Relaxed structures: P42/mnm MoO2(101) on P42/mnm Bi2MgO6(101)

2 cells of MoO2(101) on 1 of Bi2MgO6(101), with [010] along [010]; the film is strained by −1.8% and −2.9% in the plane and +2.1% along its normal. The learned potential PET-MAD placed the film on the substrate, for up to three pairs of terminations. DFT then relaxed up to 6 Å on each side of the interface, with the rest of the substrate held and the rest of the film rigid, and the same atoms of each slab alone.

The interface (24 Bi, 12 Mg, 20 Mo and 112 O atoms), relaxed in r2SCAN+rVV10:
168
Lattice="4.826 0 0 0 10.8912 0 0 0 51.84" pbc="T T F"
O 4.08 1.371 6.74
O 3.162 6.817 6.742
O 1.143 4.669 6.82
O 1.264 10.111 6.818
Bi 0.09 3.08 7.214
Bi 2.325 8.527 7.214
Mg 0.045 0.154 8.346
Mg 2.367 5.6 8.344
O 3.429 3.827 8.432
O 3.806 9.275 8.439
O 1.087 1.927 8.605
O 1.323 7.371 8.6
O 3.442 0.859 9.801
O 3.798 6.303 9.8
O 1.396 4.546 9.915
O 1.015 9.992 9.919
Bi 2.447 2.72 9.956
Bi 4.793 8.164 9.955
O 3.877 3.389 11.294
Bi 4.825 5.257 11.347
O 3.365 8.834 11.297
Bi 2.416 10.703 11.348
O 1.462 1.679 11.494
O 0.951 7.125 11.495
O 3.899 0.484 12.675
O 3.34 5.93 12.675
Mg 0 2.338 12.793
Mg 2.413 7.783 12.793
O 0.927 4.191 12.911
O 1.486 9.636 12.911
O 3.368 2.984 14.1
O 3.871 8.429 14.1
Bi 2.413 4.867 14.234
Bi 0 10.312 14.234
O 0.927 1.306 14.337
O 1.486 6.751 14.337
O 3.34 0.062 15.575
O 3.899 5.508 15.575
Bi 2.413 1.947 15.678
Bi 0 7.393 15.678
O 1.458 3.83 15.812
O 0.955 9.275 15.812
O 3.899 2.623 17.001
O 3.34 8.068 17.001
Mg 0 4.476 17.119
Mg 2.413 9.922 17.119
O 1.486 0.883 17.237
O 0.927 6.329 17.237
O 3.368 5.122 18.427
O 3.871 10.568 18.427
Bi 0 1.559 18.561
Bi 2.413 7.005 18.561
O 0.927 3.444 18.663
O 1.486 8.89 18.663
O 3.34 2.201 19.902
O 3.899 7.646 19.902
Bi 2.413 4.085 20.004
Bi 0 9.531 20.004
O 0.955 0.522 20.138
O 1.458 5.968 20.138
O 3.899 4.761 21.328
O 3.34 10.207 21.328
Mg 2.413 1.169 21.445
Mg 0 6.614 21.445
O 1.486 3.022 21.563
O 0.927 8.467 21.563
O 3.871 1.815 22.753
O 3.368 7.261 22.753
Bi 0 3.698 22.887
Bi 2.413 9.143 22.887
O 1.486 0.137 22.989
O 0.927 5.583 22.989
O 3.34 4.339 24.228
O 3.899 9.785 24.228
Bi 0 0.778 24.33
Bi 2.413 6.224 24.33
O 0.955 2.661 24.465
O 1.458 8.107 24.465
O 3.34 1.454 25.654
O 3.899 6.9 25.654
Mg 2.413 3.307 25.772
Mg 0 8.753 25.772
O 1.486 5.16 25.89
O 0.927 10.606 25.89
Bi 4.807 5.795 27.132
Bi 2.379 0.397 27.209
O 3.719 4.056 27.163
O 3.486 9.455 27.235
O 1.455 2.234 27.334
O 0.985 7.644 27.326
Bi 2.419 8.327 28.673
O 1.342 10.084 28.715
Bi 4.772 2.911 28.757
O 0.808 4.929 28.82
O 3.565 6.555 28.802
O 3.377 0.912 29.061
Mg 2.338 5.328 29.805
Mg 4.759 10.637 29.851
O 3.865 8.956 30.284
O 2.926 3.642 30.429
O 1.619 7.199 30.389
O 0.685 1.407 30.542
Bi 2.611 1.748 31.15
Bi 4.53 7.18 31.189
O 1.452 5.642 32.899
O 0.509 8.323 32.909
O 1.524 0.028 32.995
O 0.688 2.874 32.982
O 3.241 1.823 34.129
O 3.633 4.546 34.136
O 3.238 7.271 34.162
O 3.679 9.995 34.253
Mo 2.189 5.749 34.429
Mo 2.185 0.33 34.526
Mo 4.692 3.04 34.45
Mo 4.669 8.514 34.541
O 0.759 1.393 35.4
O 1.302 4.133 35.391
O 0.771 6.815 35.388
O 1.297 9.516 35.417
O 3.15 0.263 36.51
O 3.739 2.983 36.488
O 3.17 5.707 36.49
O 3.756 8.429 36.477
Mo 4.608 1.325 37.222
Mo 2.296 4.044 37.208
Mo 4.609 6.749 37.206
Mo 2.287 9.481 37.232
O 1.205 2.511 37.828
O 0.875 5.23 37.834
O 1.208 7.946 37.829
O 0.867 10.677 37.827
O 3.606 1.751 38.87
O 3.298 4.468 38.864
O 3.608 7.192 38.858
O 3.3 9.918 38.874
Mo 4.659 0.219 39.47
Mo 2.246 2.937 39.474
Mo 4.659 5.665 39.47
Mo 2.246 8.383 39.474
O 1.276 1.325 40.277
O 0.799 4.05 40.28
O 1.276 6.77 40.277
O 0.799 9.496 40.28
O 3.684 0.182 41.231
O 3.218 2.902 41.232
O 3.684 5.627 41.231
O 3.218 8.348 41.232
Mo 2.309 1.283 42.064
Mo 4.595 4.01 42.062
Mo 2.309 6.729 42.064
Mo 4.595 9.455 42.062
O 0.913 2.499 42.658
O 1.163 5.22 42.661
O 0.913 7.944 42.658
O 1.163 10.666 42.661
O 3.344 1.632 43.77
O 3.554 4.353 43.775
O 3.344 7.078 43.77
O 3.554 9.798 43.775
Mo 2.1 0.158 44.278
Mo 4.808 2.882 44.275
Mo 2.1 5.603 44.278
Mo 4.808 8.327 44.275
O 0.934 1.353 45.07
O 1.138 4.077 45.072
O 0.934 6.799 45.07
O 1.138 9.523 45.072

The strained slab of P42/mnm MoO2(101) alone (20 Mo and 40 O atoms), relaxed in r2SCAN+rVV10:
60
Lattice="4.826 0 0 0 10.8912 0 0 0 24" pbc="T T F"
O 3.349 1.768 6.553
O 3.54 4.49 6.55
O 3.349 7.213 6.553
O 3.541 9.936 6.55
Mo 2.288 0.365 7.096
Mo 4.603 3.088 7.096
Mo 2.288 5.81 7.096
Mo 4.603 8.534 7.096
O 0.775 1.261 7.835
O 1.29 3.982 7.837
O 0.774 6.706 7.835
O 1.29 9.428 7.837
O 3.172 0.219 8.855
O 3.717 2.942 8.854
O 3.172 5.664 8.854
O 3.717 8.388 8.855
Mo 4.634 1.294 9.653
Mo 2.256 4.016 9.656
Mo 4.634 6.739 9.653
Mo 2.255 9.461 9.656
O 1.201 2.471 10.252
O 0.863 5.195 10.252
O 1.201 7.917 10.252
O 0.863 10.64 10.252
O 3.599 1.735 11.284
O 3.289 4.457 11.287
O 3.599 7.18 11.284
O 3.289 9.902 11.287
Mo 4.651 0.2 11.895
Mo 2.238 2.918 11.898
Mo 4.651 5.646 11.895
Mo 2.238 8.364 11.898
O 1.269 1.306 12.702
O 0.792 4.031 12.705
O 1.269 6.751 12.702
O 0.792 9.477 12.705
O 3.676 0.163 13.655
O 3.21 2.883 13.657
O 3.676 5.608 13.655
O 3.21 8.329 13.657
Mo 2.301 1.264 14.489
Mo 4.587 3.99 14.487
Mo 2.301 6.71 14.489
Mo 4.587 9.436 14.487
O 0.906 2.48 15.082
O 1.156 5.201 15.086
O 0.906 7.926 15.082
O 1.156 10.647 15.086
O 3.337 1.613 16.195
O 3.547 4.333 16.2
O 3.337 7.059 16.195
O 3.547 9.779 16.2
Mo 2.092 0.139 16.703
Mo 4.8 2.863 16.7
Mo 2.092 5.584 16.703
Mo 4.8 8.308 16.7
O 0.926 1.334 17.495
O 1.131 4.058 17.497
O 0.926 6.78 17.495
O 1.131 9.504 17.497
